Relaxed structures: Fm-3m RbH(100) on P213 ZrOS(100)

2 cells of RbH(100) on 1 of ZrOS(100), with [010] along [010]; the film is strained by −4.2% and −4.2% in the plane and +0.5% along its normal. The learned potential PET-MAD placed the film on the substrate, for up to three pairs of terminations. DFT then relaxed up to 6 Å on each side of the interface, with the rest of the substrate held and the rest of the film rigid, and the same atoms of each slab alone.

The interface (14 H, 14 O, 14 Rb, 14 S and 14 Zr atoms), relaxed in r2SCAN+rVV10:
70
Lattice="5.708 0 0 0 5.708 0 0 0 53.76" pbc="T T F"
O 0.837 0.576 7.349
S 3.427 5.129 7.447
Zr 4.854 1.415 7.517
O 3.295 2.33 8.498
S 0.43 3.29 8.454
Zr 1.885 0.961 8.987
Zr 3.895 3.849 9.762
S 5.213 0.503 10.212
O 2.337 5.128 10.287
S 2.393 2.365 11.308
O 5.17 3.416 11.356
Zr 1.05 4.66 11.825
Zr 4.686 1.832 12.613
O 0.54 0.54 13.096
S 3.327 5.235 13.163
S 0.473 3.327 14.109
O 3.394 2.314 14.176
Zr 1.832 1.022 14.658
Zr 3.876 3.876 15.467
O 2.314 5.168 15.95
S 5.235 0.473 16.017
S 2.381 2.381 16.963
O 5.168 3.394 17.03
Zr 1.022 4.686 17.512
Zr 4.686 1.832 18.321
O 0.54 0.54 18.804
S 3.327 5.235 18.871
S 0.473 3.327 19.817
O 3.394 2.314 19.884
Zr 1.832 1.022 20.366
Zr 3.894 3.888 21.173
O 2.317 5.153 21.636
S 5.239 0.48 21.694
S 2.373 2.364 22.715
O 5.184 3.419 22.723
Zr 1.035 4.702 23.219
Zr 4.701 1.884 24.028
O 0.42 0.512 24.498
S 3.278 5.226 24.581
S 0.564 3.379 25.532
Zr 1.965 1.324 25.595
O 3.638 2.264 25.692
H 1.907 0.989 27.555
Rb 4.917 1.25 28.128
Rb 2.444 4.009 28.097
H 5.213 4.129 28.791
H 4.943 1.183 31.374
H 2.219 3.982 31.417
Rb 2.099 1.133 31.479
Rb 5.061 4.028 31.491
H 2.139 1.152 34.444
Rb 4.993 1.152 34.444
Rb 2.139 4.006 34.444
H 4.993 4.006 34.444
Rb 2.139 1.152 37.44
H 4.993 1.152 37.44
H 2.139 4.006 37.44
Rb 4.993 4.006 37.44
H 2.139 1.152 40.435
Rb 4.993 1.152 40.435
Rb 2.139 4.006 40.435
H 4.993 4.006 40.435
Rb 2.147 1.159 43.42
H 5 1.158 43.442
H 2.146 4.012 43.442
Rb 5.001 4.013 43.42
H 2.128 1.145 46.343
H 4.982 3.999 46.343
Rb 4.989 1.149 46.438
Rb 2.135 4.003 46.438

The strained slab of Fm-3m RbH(100) alone (14 H and 14 Rb atoms), relaxed in r2SCAN+rVV10:
28
Lattice="5.708 0 0 0 5.708 0 0 0 32" pbc="T T F"
Rb 4.97 1.131 7.009
Rb 2.119 3.975 7
H 2.102 1.12 7.099
H 4.968 3.987 7.102
Rb 2.128 1.134 10.025
H 4.981 1.147 10.003
H 2.135 3.986 10.008
Rb 4.998 3.996 10.027
H 2.139 1.144 13.007
Rb 4.992 1.144 13.007
Rb 2.139 3.998 13.007
H 4.992 3.998 13.007
Rb 2.139 1.144 16.002
H 4.992 1.144 16.002
H 2.139 3.998 16.002
Rb 4.992 3.998 16.002
H 2.139 1.144 18.997
Rb 4.992 1.144 18.997
Rb 2.139 3.998 18.997
H 4.992 3.998 18.997
H 4.999 1.15 22.004
Rb 2.146 1.151 21.982
H 2.145 4.004 22.004
Rb 5 4.005 21.982
H 2.127 1.136 24.905
H 4.981 3.99 24.905
Rb 4.988 1.141 25
Rb 2.134 3.995 25

The interface (14 H, 14 O, 14 Rb, 14 S and 14 Zr atoms), relaxed in r2SCAN+rVV10:
70
Lattice="5.708 0 0 0 5.708 0 0 0 53.76" pbc="T T F"
S 2.578 2.355 6.825
O 5.412 3.293 6.983
Zr 1.189 4.28 7.668
Zr 4.662 1.896 8.216
O 0.548 0.471 8.487
S 3.433 5.222 8.738
O 3.439 2.306 9.836
S 0.511 3.268 9.827
Zr 1.829 0.99 10.122
Zr 3.849 3.899 11.099
O 2.299 5.192 11.503
S 5.26 0.463 11.577
S 2.381 2.381 12.545
O 5.168 3.394 12.612
Zr 1.022 4.686 13.094
Zr 4.686 1.832 13.904
O 0.54 0.54 14.386
S 3.327 5.235 14.453
S 0.473 3.327 15.399
O 3.394 2.314 15.466
Zr 1.832 1.022 15.948
Zr 3.876 3.876 16.758
O 2.314 5.168 17.24
S 5.235 0.473 17.307
S 2.381 2.381 18.253
O 5.168 3.394 18.32
Zr 1.022 4.686 18.802
Zr 4.686 1.832 19.612
O 0.54 0.54 20.094
S 3.327 5.235 20.161
S 0.46 3.32 21.126
O 3.405 2.328 21.216
Zr 1.845 1.033 21.622
Zr 3.893 3.846 22.568
S 5.223 0.441 22.896
O 2.308 5.159 22.874
S 2.288 2.367 24.018
O 5.153 3.35 24.206
Zr 1.008 4.749 24.437
Zr 4.539 1.499 25.198
O 0.262 0.318 25.799
S 3.109 5.25 25.828
H 4.605 2.284 27.056
Rb 1.721 1.78 27.843
Rb 4.681 4.748 28.524
H 1.77 4.601 28.999
H 4.652 4.758 31.731
Rb 1.8 4.718 31.804
H 1.793 1.861 31.937
Rb 4.648 1.9 31.967
Rb 1.802 1.889 34.895
H 4.656 1.889 34.895
H 1.802 4.742 34.895
Rb 4.656 4.742 34.895
H 1.802 1.889 37.89
Rb 4.656 1.889 37.89
Rb 1.802 4.742 37.89
H 4.656 4.742 37.89
Rb 1.802 1.889 40.885
H 4.656 1.889 40.885
H 1.802 4.742 40.885
Rb 4.656 4.742 40.885
H 1.809 1.894 43.893
Rb 4.664 1.895 43.871
Rb 1.81 4.749 43.871
H 4.663 4.748 43.893
H 4.645 1.881 46.794
H 1.791 4.735 46.794
Rb 1.798 1.886 46.889
Rb 4.652 4.74 46.889

The interface (14 H, 14 O, 14 Rb, 14 S and 14 Zr atoms), relaxed in r2SCAN+rVV10:
70
Lattice="5.708 0 0 0 5.708 0 0 0 56" pbc="T T F"
S 5.55 0.614 7.256
O 5.296 3.346 8.274
Zr 0.767 4.808 8.807
Zr 4.797 1.88 9.434
S 3.228 5.301 9.788
O 0.475 0.588 10.164
O 3.336 2.386 10.906
S 0.463 3.357 11.068
Zr 1.879 1.055 11.56
Zr 3.884 3.859 12.3
O 2.33 5.158 12.783
S 5.209 0.477 12.9
S 2.381 2.381 13.817
O 5.168 3.394 13.884
Zr 1.022 4.686 14.366
Zr 4.686 1.832 15.175
O 0.54 0.54 15.658
S 3.327 5.235 15.725
O 3.394 2.314 16.738
S 0.473 3.327 16.671
Zr 1.832 1.022 17.22
Zr 3.876 3.876 18.029
O 2.314 5.168 18.512
S 5.235 0.473 18.579
S 2.381 2.381 19.525
O 5.168 3.394 19.592
Zr 1.022 4.686 20.074
Zr 4.686 1.832 20.883
O 0.54 0.54 21.366
S 3.327 5.235 21.433
O 3.368 2.308 22.426
S 0.477 3.331 22.381
Zr 1.824 1.015 22.95
Zr 3.813 3.878 23.696
S 5.22 0.496 24.207
O 2.346 5.208 24.303
O 5.09 3.445 25.221
S 2.418 2.38 25.316
Zr 0.921 4.62 25.729
Zr 4.951 1.805 26.536
O 0.504 0.373 26.976
S 0.493 3.325 27.989
H 3.799 1.305 28.086
Rb 0.963 0.523 29.665
Rb 3.678 3.417 30.191
H 0.868 3.526 30.982
H 3.62 3.533 33.489
Rb 0.758 3.535 33.695
H 0.741 0.68 33.814
Rb 3.596 0.681 33.794
Rb 0.728 0.686 36.741
H 3.582 0.686 36.741
H 0.728 3.54 36.741
Rb 3.582 3.54 36.741
H 0.728 0.686 39.736
Rb 3.582 0.686 39.736
Rb 0.728 3.54 39.736
H 3.582 3.54 39.736
Rb 0.728 0.686 42.731
H 3.582 0.686 42.731
H 0.728 3.54 42.731
Rb 3.582 3.54 42.731
H 0.735 0.692 45.739
Rb 3.589 0.693 45.717
Rb 0.735 3.546 45.717
H 3.589 3.546 45.739
H 3.571 0.678 48.64
H 0.717 3.532 48.64
Rb 0.724 0.683 48.735
Rb 3.578 3.537 48.735
